Relaxed structures from a DFT study of Ru(CH2C(CH)CH2) adsorbed on Ru(0001) precovered with 11.8 O per nm²

They can include metastable forms and reference structures, such as a clean host or a free molecule. Learned potentials proposed many of the starting structures, and made any amorphous part.

A slab (C4H5O12Ru65), relaxed in rev-vdW-DF2 with the first 32 atoms held:
86
Lattice="10.8425 0 0 -5.4212 9.3898 0 0 0 25" pbc="T T F"
Ru 0 1.565 6
Ru 2.711 1.565 6
Ru 5.421 1.565 6
Ru 8.132 1.565 6
Ru -1.355 3.912 6
Ru 1.355 3.912 6
Ru 4.066 3.912 6
Ru 6.777 3.912 6
Ru -2.711 6.26 6
Ru 0 6.26 6
Ru 2.711 6.26 6
Ru 5.421 6.26 6
Ru -4.066 8.607 6
Ru -1.355 8.607 6
Ru 1.355 8.607 6
Ru 4.066 8.607 6
Ru 1.355 0.783 8.138
Ru 4.066 0.783 8.138
Ru 6.777 0.783 8.138
Ru 9.487 0.783 8.138
Ru 0 3.13 8.138
Ru 2.711 3.13 8.138
Ru 5.421 3.13 8.138
Ru 8.132 3.13 8.138
Ru -1.355 5.477 8.138
Ru 1.355 5.477 8.138
Ru 4.066 5.477 8.138
Ru 6.777 5.477 8.138
Ru -2.711 7.825 8.138
Ru 0 7.825 8.138
Ru 2.711 7.825 8.138
Ru 5.421 7.825 8.138
Ru 2.7 1.562 10.242
Ru -2.705 6.25 10.249
Ru 2.698 6.286 10.247
Ru -0.009 1.562 10.266
Ru 5.431 1.575 10.259
Ru 8.132 1.568 10.276
Ru -1.367 3.916 10.272
Ru 1.35 3.908 10.268
Ru 4.078 3.905 10.264
Ru 6.78 3.897 10.27
Ru -0.003 6.273 10.305
Ru 5.417 6.272 10.284
Ru -4.087 8.617 10.275
Ru -1.328 8.606 10.263
Ru 1.369 8.609 10.252
Ru 4.059 8.61 10.267
Ru -2.691 7.82 12.286
Ru 1.392 0.743 12.406
Ru 4.029 0.766 12.358
Ru -1.354 5.541 12.425
Ru 1.333 5.483 12.41
Ru 4.055 5.466 12.384
Ru 6.763 0.764 12.466
Ru 9.512 0.762 12.469
Ru 0.002 3.145 12.454
Ru 2.712 3.114 12.507
Ru 8.119 3.124 12.475
Ru 5.416 3.161 12.468
Ru 6.76 5.545 12.458
Ru -0.088 7.804 12.543
Ru 2.703 7.797 12.456
Ru 5.512 7.774 12.453
O 5.368 1.521 13.637
O -1.361 3.968 13.638
O 2.703 6.234 13.644
O 4.142 8.548 13.64
O 2.714 1.432 13.694
O 0.058 1.512 13.655
O 8.139 1.542 13.687
O 1.318 3.962 13.681
O 4.094 3.971 13.686
O 6.786 3.98 13.673
O 1.34 8.563 13.68
O 6.233 6.728 14.076
C -1.087 8.007 14.391
Ru -2.723 6.647 14.538
H -1.363 9.047 14.602
H -0.025 5.476 14.938
C -0.82 5.863 15.567
C -1.065 7.246 15.638
H -1.14 5.216 16.387
C -2.236 7.626 16.406
H -2.546 8.672 16.433
H -2.524 7.009 17.262

A slab (C4H5O12Ru65), relaxed in rev-vdW-DF2 with the first 32 atoms held:
86
Lattice="10.8425 0 0 -5.4212 9.3898 0 0 0 25" pbc="T T F"
Ru 0 1.565 6
Ru 2.711 1.565 6
Ru 5.421 1.565 6
Ru 8.132 1.565 6
Ru -1.355 3.912 6
Ru 1.355 3.912 6
Ru 4.066 3.912 6
Ru 6.777 3.912 6
Ru -2.711 6.26 6
Ru 0 6.26 6
Ru 2.711 6.26 6
Ru 5.421 6.26 6
Ru -4.066 8.607 6
Ru -1.355 8.607 6
Ru 1.355 8.607 6
Ru 4.066 8.607 6
Ru 1.355 0.783 8.138
Ru 4.066 0.783 8.138
Ru 6.777 0.783 8.138
Ru 9.487 0.783 8.138
Ru 0 3.13 8.138
Ru 2.711 3.13 8.138
Ru 5.421 3.13 8.138
Ru 8.132 3.13 8.138
Ru -1.355 5.477 8.138
Ru 1.355 5.477 8.138
Ru 4.066 5.477 8.138
Ru 6.777 5.477 8.138
Ru -2.711 7.825 8.138
Ru 0 7.825 8.138
Ru 2.711 7.825 8.138
Ru 5.421 7.825 8.138
Ru 5.418 1.559 10.246
Ru -0.01 6.256 10.247
Ru 5.423 6.291 10.24
Ru -4.084 8.62 10.246
Ru 0 1.577 10.283
Ru 2.697 1.571 10.264
Ru 8.132 1.572 10.265
Ru -1.359 3.913 10.268
Ru 1.34 3.895 10.268
Ru 4.046 3.898 10.257
Ru 6.793 3.898 10.258
Ru -2.693 6.275 10.307
Ru 2.725 6.28 10.255
Ru -1.371 8.604 10.277
Ru 1.358 8.616 10.278
Ru 4.073 8.616 10.261
Ru -0.012 7.8 12.319
Ru 4.074 0.744 12.394
Ru 6.734 0.736 12.401
Ru 1.393 5.547 12.389
Ru 4.074 5.455 12.364
Ru 6.78 5.453 12.36
Ru 2.632 7.792 12.437
Ru 1.364 0.775 12.469
Ru 9.455 0.761 12.464
Ru 5.416 3.108 12.504
Ru 8.125 3.15 12.477
Ru -0.02 3.15 12.488
Ru 2.709 3.151 12.487
Ru -2.666 7.79 12.511
Ru 5.42 7.805 12.456
Ru -1.37 5.574 12.585
O 5.422 6.226 13.617
O 3.99 8.559 13.643
O 5.412 1.432 13.686
O 2.758 1.515 13.664
O 8.064 1.506 13.655
O -0.018 1.558 13.677
O -1.359 3.949 13.718
O 1.31 4.032 13.678
O 4.037 3.963 13.686
O 6.794 3.956 13.684
O -4.046 8.598 13.678
O 2.091 6.616 14.018
C -2.278 6.7 14.219
H -3.108 6.069 14.578
Ru 0.266 6.337 14.564
H -0.683 9.022 14.744
C -1.469 7.08 15.39
C -0.517 8.156 15.378
H -1.644 5.037 16.156
C -1.101 5.981 16.227
H 0.048 8.365 16.293
H -0.564 6.169 17.162

A slab (C4H5O12Ru65), relaxed in rev-vdW-DF2 with the first 32 atoms held:
86
Lattice="10.8425 0 0 -5.4212 9.3898 0 0 0 25" pbc="T T F"
Ru 0 1.565 6
Ru 2.711 1.565 6
Ru 5.421 1.565 6
Ru 8.132 1.565 6
Ru -1.355 3.912 6
Ru 1.355 3.912 6
Ru 4.066 3.912 6
Ru 6.777 3.912 6
Ru -2.711 6.26 6
Ru 0 6.26 6
Ru 2.711 6.26 6
Ru 5.421 6.26 6
Ru -4.066 8.607 6
Ru -1.355 8.607 6
Ru 1.355 8.607 6
Ru 4.066 8.607 6
Ru 1.355 0.783 8.138
Ru 4.066 0.783 8.138
Ru 6.777 0.783 8.138
Ru 9.487 0.783 8.138
Ru 0 3.13 8.138
Ru 2.711 3.13 8.138
Ru 5.421 3.13 8.138
Ru 8.132 3.13 8.138
Ru -1.355 5.477 8.138
Ru 1.355 5.477 8.138
Ru 4.066 5.477 8.138
Ru 6.777 5.477 8.138
Ru -2.711 7.825 8.138
Ru 0 7.825 8.138
Ru 2.711 7.825 8.138
Ru 5.421 7.825 8.138
Ru 2.718 1.563 10.243
Ru 8.123 1.58 10.245
Ru -1.371 3.916 10.248
Ru 2.705 6.267 10.243
Ru -4.065 8.605 10.244
Ru -1.35 8.608 10.248
Ru -0.003 1.565 10.286
Ru 5.416 1.566 10.277
Ru 1.347 3.925 10.271
Ru 4.066 3.921 10.276
Ru 6.766 3.911 10.27
Ru -2.703 6.266 10.258
Ru -0.003 6.272 10.259
Ru 5.409 6.253 10.284
Ru 1.345 8.602 10.259
Ru 4.056 8.602 10.271
Ru 4.082 0.817 12.419
Ru 6.767 0.812 12.376
Ru 2.746 3.103 12.385
Ru 8.087 3.147 12.392
Ru 4.155 5.417 12.449
Ru -1.386 5.487 12.395
Ru 6.797 5.519 12.439
Ru -2.717 7.795 12.399
Ru 5.449 7.793 12.401
Ru 1.364 0.778 12.505
Ru 9.485 0.783 12.486
Ru -0.025 3.126 12.479
Ru 5.365 3.102 12.55
Ru 1.379 5.47 12.453
Ru -0.02 7.838 12.459
Ru 2.741 7.809 12.464
O 1.412 3.893 13.634
O 2.815 6.196 13.644
O -1.377 8.628 13.647
O 1.337 8.668 13.645
O -0.012 1.568 13.705
O 2.794 1.609 13.694
O 8.048 1.623 13.661
O -1.471 3.968 13.656
O -0.047 6.256 13.653
O -4.053 8.489 13.671
O 4.12 8.545 13.664
O 7.181 5.736 14.383
Ru 5.673 4.665 14.533
C 5.526 2.647 14.615
H 6.396 2.019 14.844
H 2.955 3.858 14.998
C 3.792 4.121 15.635
C 4.894 3.243 15.81
H 3.577 4.846 16.423
C 5.952 3.809 16.615
H 6.914 3.301 16.694
H 5.703 4.535 17.39

A slab (C4H5O12Ru65), relaxed in rev-vdW-DF2 with the first 32 atoms held:
86
Lattice="10.8425 0 0 -5.4212 9.3898 0 0 0 25" pbc="T T F"
Ru 0 1.565 6
Ru 2.711 1.565 6
Ru 5.421 1.565 6
Ru 8.132 1.565 6
Ru -1.355 3.912 6
Ru 1.355 3.912 6
Ru 4.066 3.912 6
Ru 6.777 3.912 6
Ru -2.711 6.26 6
Ru 0 6.26 6
Ru 2.711 6.26 6
Ru 5.421 6.26 6
Ru -4.066 8.607 6
Ru -1.355 8.607 6
Ru 1.355 8.607 6
Ru 4.066 8.607 6
Ru 1.355 0.783 8.138
Ru 4.066 0.783 8.138
Ru 6.777 0.783 8.138
Ru 9.487 0.783 8.138
Ru 0 3.13 8.138
Ru 2.711 3.13 8.138
Ru 5.421 3.13 8.138
Ru 8.132 3.13 8.138
Ru -1.355 5.477 8.138
Ru 1.355 5.477 8.138
Ru 4.066 5.477 8.138
Ru 6.777 5.477 8.138
Ru -2.711 7.825 8.138
Ru 0 7.825 8.138
Ru 2.711 7.825 8.138
Ru 5.421 7.825 8.138
Ru 2.724 1.562 10.248
Ru 5.396 1.586 10.246
Ru 1.357 3.932 10.237
Ru 6.777 3.919 10.248
Ru 0.027 6.244 10.239
Ru -0.013 1.578 10.305
Ru 8.137 1.581 10.275
Ru -1.36 3.884 10.3
Ru 4.063 3.916 10.308
Ru -2.734 6.255 10.252
Ru 2.696 6.261 10.259
Ru 5.436 6.259 10.252
Ru -4.064 8.606 10.254
Ru -1.364 8.638 10.268
Ru 1.358 8.58 10.269
Ru 4.061 8.597 10.271
Ru 6.78 0.75 12.37
Ru 1.341 0.796 12.403
Ru 9.476 0.852 12.41
Ru 2.708 3.141 12.4
Ru 5.414 3.176 12.41
Ru -1.375 5.487 12.355
Ru 4.054 5.467 12.416
Ru -0.004 7.81 12.375
Ru 5.483 7.822 12.43
Ru 4.086 0.815 12.472
Ru -0.066 3.094 12.533
Ru 1.359 5.472 12.463
Ru 6.775 5.458 12.458
Ru -2.708 7.845 12.488
Ru 2.642 7.852 12.518
Ru 8.2 3.094 12.624
O -0.021 6.253 13.638
O 4.123 8.639 13.569
O 2.681 1.613 13.655
O 5.497 1.649 13.67
O 1.384 3.881 13.668
O 6.729 3.917 13.704
O -2.689 6.219 13.664
O 2.736 6.21 13.692
O 5.39 6.219 13.661
O -1.291 8.623 13.658
O -4.085 8.679 13.696
O 1.688 8.997 14
C -1.23 3.407 14.217
Ru 7.891 1.334 14.589
H -1.251 4.453 14.56
H -0.137 0.875 14.933
C -1.464 2.55 15.395
C 9.846 1.205 15.513
H 7.648 3.76 15.982
C 8.19 2.826 16.14
H 9.694 0.669 16.456
H 8.038 2.33 17.104
